Relaxed structures: P63mc MgTe(10-10) on P42/mnm SnO2(101)

3 cells of MgTe(10-10) on 4 of SnO2(101), with [1-210] along [010]; the film is strained by +4.3% and +2.8% in the plane and −3.3% along its normal. The learned potential PET-MAD placed the film on the substrate, for up to three pairs of terminations. DFT then relaxed up to 6 Å on each side of the interface, with the rest of the substrate held and the rest of the film rigid, and the same atoms of each slab alone.

The interface (30 Mg, 112 O, 56 Sn and 30 Te atoms), relaxed in r2SCAN+rVV10:
228
Lattice="4.7519 0 0 0 22.9266 0 0 0 50.4" pbc="T T F"
O 0.876 0.989 7.319
O 1.494 3.851 7.318
O 0.876 6.72 7.319
O 1.494 9.583 7.318
O 0.876 12.452 7.319
O 1.494 15.315 7.318
O 0.876 18.184 7.319
O 1.494 21.047 7.318
Sn 2.195 2.227 8.191
Sn 0.182 5.092 8.192
Sn 2.195 7.959 8.191
Sn 0.182 10.824 8.192
Sn 2.195 13.69 8.191
Sn 0.182 16.555 8.192
Sn 2.195 19.422 8.191
Sn 0.182 22.287 8.192
O 3.286 0.513 8.89
O 3.84 3.379 8.892
O 3.286 6.245 8.89
O 3.84 9.11 8.892
O 3.286 11.977 8.89
O 3.84 14.842 8.892
O 3.286 17.708 8.89
O 3.84 20.574 8.892
O 1.455 2.027 10.073
O 0.92 4.892 10.074
O 1.455 7.759 10.073
O 0.92 10.623 10.074
O 1.455 13.49 10.073
O 0.92 16.355 10.074
O 1.455 19.222 10.073
O 0.92 22.087 10.074
Sn 2.407 0.357 10.799
Sn 4.72 3.222 10.799
Sn 2.407 6.088 10.799
Sn 4.72 8.953 10.799
Sn 2.407 11.82 10.799
Sn 4.72 14.685 10.799
Sn 2.407 17.552 10.799
Sn 4.72 20.417 10.799
O 3.825 1.568 11.62
O 3.3 4.433 11.618
O 3.825 7.3 11.62
O 3.3 10.165 11.618
O 3.825 13.031 11.62
O 3.3 15.896 11.618
O 3.825 18.763 11.62
O 3.3 21.628 11.618
O 1.452 0.232 12.647
O 0.923 3.098 12.647
O 1.452 5.964 12.647
O 0.923 8.829 12.647
O 1.452 11.695 12.647
O 0.923 14.561 12.647
O 1.452 17.427 12.647
O 0.923 20.293 12.647
Sn 0 1.436 13.459
Sn 2.376 4.302 13.459
Sn 0 7.168 13.459
Sn 2.376 10.034 13.459
Sn 0 12.899 13.459
Sn 2.376 15.765 13.459
Sn 0 18.631 13.459
Sn 2.376 21.497 13.459
O 3.3 2.64 14.271
O 3.828 5.506 14.271
O 3.3 8.372 14.271
O 3.828 11.238 14.271
O 3.3 14.104 14.271
O 3.828 16.97 14.271
O 3.3 19.835 14.271
O 3.828 22.701 14.271
O 0.923 1.306 15.304
O 1.452 4.172 15.304
O 0.923 7.037 15.304
O 1.452 9.903 15.304
O 0.923 12.769 15.304
O 1.452 15.635 15.304
O 0.923 18.501 15.304
O 1.452 21.367 15.304
Sn 2.376 2.51 16.116
Sn 0 5.376 16.116
Sn 2.376 8.242 16.116
Sn 0 11.107 16.116
Sn 2.376 13.973 16.116
Sn 0 16.839 16.116
Sn 2.376 19.705 16.116
Sn 0 22.571 16.116
O 3.3 0.848 16.928
O 3.828 3.714 16.928
O 3.3 6.58 16.928
O 3.828 9.446 16.928
O 3.3 12.312 16.928
O 3.828 15.178 16.928
O 3.3 18.043 16.928
O 3.828 20.909 16.928
O 1.452 2.38 17.961
O 0.923 5.246 17.961
O 1.452 8.111 17.961
O 0.923 10.977 17.961
O 1.452 13.843 17.961
O 0.923 16.709 17.961
O 1.452 19.575 17.961
O 0.923 22.441 17.961
Sn 2.376 0.718 18.773
Sn 0 3.584 18.773
Sn 2.376 6.45 18.773
Sn 0 9.316 18.773
Sn 2.376 12.181 18.773
Sn 0 15.047 18.773
Sn 2.376 17.913 18.773
Sn 0 20.779 18.773
O 3.828 1.922 19.585
O 3.3 4.788 19.585
O 3.828 7.654 19.585
O 3.3 10.52 19.585
O 3.828 13.386 19.585
O 3.3 16.251 19.585
O 3.828 19.117 19.585
O 3.3 21.983 19.585
O 1.461 0.595 20.605
O 0.915 3.46 20.618
O 1.441 6.327 20.63
O 0.909 9.191 20.626
O 1.46 12.053 20.621
O 0.945 14.939 20.597
O 1.453 17.797 20.618
O 0.919 20.653 20.625
Sn 0.005 1.809 21.423
Sn 4.747 7.547 21.443
Sn 2.361 10.369 21.424
Sn 0.03 13.292 21.382
Sn 2.388 16.176 21.432
Sn 2.386 21.843 21.396
Sn 2.34 4.639 21.45
Sn 0.019 18.99 21.471
O 3.867 0.116 22.148
O 3.824 11.614 22.111
O 3.295 14.466 22.15
O 3.783 5.887 22.165
O 3.321 20.201 22.217
O 3.308 3.009 22.304
O 3.295 8.754 22.321
O 3.848 17.334 22.313
O 0.982 1.608 23.229
O 1.403 15.931 23.238
O 1.401 4.529 23.324
O 0.865 7.41 23.345
O 1.431 10.293 23.283
O 0.815 13.185 23.319
O 1.027 18.859 23.299
O 1.631 21.808 23.308
Sn 4.636 11.453 23.926
Sn 0.004 22.846 23.947
Sn 4.608 5.689 23.98
Sn 2.443 14.312 23.96
Sn 2.489 20.092 24.113
Sn 2.418 2.743 24.192
Sn 2.394 8.603 24.215
Sn 0.022 17.173 24.198
O 3.092 12.616 24.735
O 4.174 21.162 24.784
O 3.497 1.095 24.943
O 3.65 4.225 24.943
O 3.222 6.875 24.946
O 3.732 10.068 24.994
O 3.681 15.521 24.958
O 3.527 18.601 24.987
Mg 4.504 19.82 26.247
Mg 2.641 5.349 26.253
Mg 2.832 11.53 26.326
Te 1.269 2.575 26.76
Te 1.453 9.209 26.832
Te 1.207 17.189 26.771
Mg 3.469 0.945 26.946
Mg 3.716 15.612 26.96
Te 2.094 21.109 27.143
Te 0.11 13.017 27.525
Te 0.084 5.795 27.842
Mg 3.821 8.305 27.95
Te 4.023 1.503 30.003
Mg 4.073 12.274 30.114
Te 3.989 16.827 30.094
Mg 4.061 4.348 30.177
Te 4.036 9.459 30.422
Mg 4.026 19.544 30.451
Mg 1.673 0.679 31.397
Te 1.673 5.483 31.352
Mg 1.673 8.321 31.397
Te 1.673 13.125 31.352
Mg 1.673 15.964 31.397
Te 1.673 20.767 31.352
Te 1.672 1.664 34.014
Mg 1.673 4.502 33.967
Te 1.672 9.306 34.014
Mg 1.673 12.144 33.967
Te 1.672 16.948 34.014
Mg 1.673 19.787 33.967
Mg 4.049 0.679 35.21
Te 4.049 5.483 35.165
Mg 4.049 8.321 35.21
Te 4.049 13.125 35.165
Mg 4.049 15.964 35.21
Te 4.049 20.767 35.165
Te 4.048 1.664 37.827
Mg 4.049 4.502 37.78
Te 4.048 9.306 37.827
Mg 4.049 12.144 37.78
Te 4.048 16.948 37.827
Mg 4.049 19.787 37.78
Mg 1.672 0.651 38.968
Te 1.673 5.462 38.971
Mg 1.672 8.293 38.968
Te 1.673 13.104 38.971
Mg 1.672 15.936 38.968
Te 1.673 20.747 38.971
Te 1.673 1.594 41.633
Te 1.673 9.236 41.633
Te 1.673 16.878 41.633
Mg 1.674 4.526 41.659
Mg 1.674 12.169 41.659
Mg 1.674 19.811 41.659
Mg 4.047 0.209 42.164
Mg 4.047 7.851 42.164
Mg 4.047 15.493 42.164
Te 4.05 5.286 42.932
Te 4.05 12.928 42.932
Te 4.05 20.571 42.932

The strained slab of P63mc MgTe(10-10) alone (30 Mg and 30 Te atoms), relaxed in r2SCAN+rVV10:
60
Lattice="4.7519 0 0 0 22.9266 0 0 0 30.24" pbc="T T F"
Te 1.509 1.694 6.781
Te 1.509 9.336 6.781
Te 1.509 16.979 6.781
Mg 1.509 4.262 7.539
Mg 1.509 11.905 7.539
Mg 1.509 19.547 7.539
Mg 3.885 0.934 8.052
Te 3.886 5.646 8.073
Mg 3.885 8.577 8.052
Te 3.886 13.288 8.073
Mg 3.885 16.219 8.052
Te 3.886 20.931 8.073
Te 3.886 1.874 10.739
Mg 3.884 4.706 10.735
Te 3.886 9.516 10.739
Mg 3.884 12.348 10.735
Te 3.886 17.159 10.739
Mg 3.884 19.991 10.735
Mg 1.509 0.913 11.924
Te 1.51 5.717 11.88
Mg 1.509 8.556 11.924
Te 1.51 13.359 11.88
Mg 1.509 16.198 11.924
Te 1.51 21.002 11.88
Te 1.508 1.898 14.542
Mg 1.509 4.736 14.495
Te 1.508 9.54 14.542
Mg 1.509 12.378 14.495
Te 1.508 17.182 14.542
Mg 1.509 20.021 14.495
Mg 3.885 0.913 15.737
Te 3.885 5.717 15.693
Mg 3.885 8.556 15.737
Te 3.885 13.359 15.693
Mg 3.885 16.198 15.737
Te 3.885 21.002 15.693
Mg 3.885 4.736 18.308
Mg 3.885 12.378 18.308
Mg 3.885 20.021 18.308
Te 3.884 1.898 18.355
Te 3.884 9.54 18.355
Te 3.884 17.182 18.355
Mg 1.508 0.885 19.496
Te 1.51 5.696 19.498
Mg 1.508 8.527 19.496
Te 1.51 13.338 19.498
Mg 1.508 16.17 19.496
Te 1.51 20.981 19.498
Te 1.509 1.828 22.16
Mg 1.51 4.761 22.187
Te 1.509 9.47 22.16
Mg 1.51 12.403 22.187
Te 1.509 17.112 22.16
Mg 1.51 20.045 22.187
Mg 3.883 0.443 22.692
Mg 3.883 8.085 22.692
Mg 3.883 15.727 22.692
Te 3.886 5.52 23.459
Te 3.886 13.163 23.459
Te 3.886 20.805 23.459
